Relaxed point defects in ZrNiPd2 (P63/mmc)

Each is one defect in a periodic cell, named by the atoms that it adds and removes. Nearby atoms may have rearranged, and its site needn't be the most stable one. Unless it was free, the lattice is the bulk crystal's, which may come from another functional.

Au in place of one Pd atom (AuNi18Pd35Zr18), relaxed in r2SCAN:
72
Lattice="-8.3307 -4.8097 0 8.3307 -4.8097 0 0 0 13.4923" pbc="T T T"
Pd -2.792 -6.432 1.14
Au 2.777 -6.446 1.12
Pd -6.937 -4.009 1.131
Pd -4.171 -4.009 1.131
Pd -1.374 -4.003 1.138
Pd 1.373 -4.007 1.146
Pd 4.181 -4.007 1.146
Pd 6.927 -4.003 1.138
Pd 0.015 -1.622 1.14
Zr -0.054 -6.414 1.353
Zr -2.723 -1.605 1.353
Zr 2.777 -1.606 1.355
Zr 0.001 -9.616 3.379
Ni -1.5 -7.277 3.379
Ni 1.479 -7.25 3.373
Ni 4.075 -7.25 3.373
Zr -2.777 -4.807 3.379
Zr 2.777 -4.766 3.415
Ni -5.554 -4.673 3.372
Ni 0 -4.699 3.378
Ni 5.554 -4.699 3.378
Ni -1.277 -2.467 3.379
Ni 1.284 -2.465 3.378
Ni 4.269 -2.465 3.378
Zr -5.554 -6.405 5.398
Zr -0.003 -6.409 5.407
Zr 5.556 -6.409 5.407
Pd -1.4 -8.807 5.609
Pd 1.403 -8.802 5.603
Pd -2.777 -6.422 5.607
Pd 2.777 -6.421 5.611
Pd -4.18 -3.992 5.603
Pd -1.377 -3.997 5.609
Pd 1.371 -3.994 5.619
Pd 4.182 -3.994 5.619
Pd 0 -1.612 5.607
Pd 0.001 -8.001 7.887
Pd -6.93 -5.616 7.883
Pd -4.177 -5.616 7.883
Pd -1.375 -5.617 7.889
Pd 1.376 -5.617 7.89
Pd 4.178 -5.617 7.89
Pd 6.928 -5.617 7.889
Pd -2.778 -3.191 7.887
Pd 2.777 -3.187 7.891
Zr -2.776 -8.014 8.092
Zr 2.777 -8.014 8.104
Zr -0.001 -3.204 8.092
Ni -1.294 -7.158 10.119
Ni 1.264 -7.147 10.112
Ni -5.554 -4.966 10.107
Ni -0.003 -4.924 10.121
Ni 5.557 -4.924 10.121
Zr -2.777 -4.813 10.117
Zr 2.777 -4.807 10.117
Ni 1.484 -2.355 10.118
Ni 4.07 -2.355 10.118
Ni -4.04 -2.337 10.112
Ni -1.483 -2.348 10.119
Zr 0 -0.003 10.117
Zr -5.554 -3.23 12.077
Zr 0 -3.211 12.141
Zr 5.554 -3.211 12.141
Pd -0.001 -8.006 12.349
Pd -4.179 -5.625 12.349
Pd 1.367 -5.626 12.342
Pd 4.186 -5.626 12.342
Pd -2.776 -3.196 12.349
Pd 1.402 -0.816 12.349
Pd -1.379 -5.624 12.353
Pd 2.777 -3.196 12.354
Pd -1.398 -0.815 12.353
